Relaxed structures from a DFT study of gaseous In(dmae); name: (2-dimethylaminoethoxo)indium

They can include metastable forms and fragments. An ion may have rearranged or come apart. Learned potentials proposed many of the starting structures.

The neutral form of In(dmae) (4 C, 10 H, 1 In, 1 N and 1 O atoms, singlet), relaxed in ωB97X-D3(BJ):
17
pbc="F F F"
In -0.797 2.285 0.976
O -1.564 1.729 -0.865
C -1.188 0.548 -1.492
C 0.189 0.063 -1.024
N 0.29 0.062 0.442
C -0.578 -0.938 1.061
C 1.668 -0.079 0.898
H -1.129 0.677 -2.592
H -1.937 -0.257 -1.327
H 0.42 -0.941 -1.436
H 0.953 0.764 -1.398
H -0.307 -1.966 0.753
H -0.495 -0.867 2.157
H -1.625 -0.754 0.782
H 2.105 -1.053 0.602
H 2.285 0.724 0.468
H 1.708 0.003 1.995

The cation of In(dmae) (4 C, 10 H, 1 In, 1 N and 1 O atoms, charge +1, doublet), relaxed in ωB97X-D3(BJ):
17
pbc="F F F"
In -0.72 2.11 0.867
O -1.504 1.861 -0.95
C -1.187 0.599 -1.51
C 0.162 0.055 -1.015
N 0.263 0.072 0.468
C -0.574 -0.981 1.087
C 1.667 -0.045 0.92
H -1.112 0.716 -2.603
H -1.999 -0.122 -1.309
H 0.32 -0.972 -1.385
H 0.973 0.69 -1.404
H -0.228 -1.978 0.77
H -0.505 -0.913 2.181
H -1.624 -0.862 0.783
H 2.094 -1.007 0.593
H 2.267 0.771 0.493
H 1.708 0.009 2.016
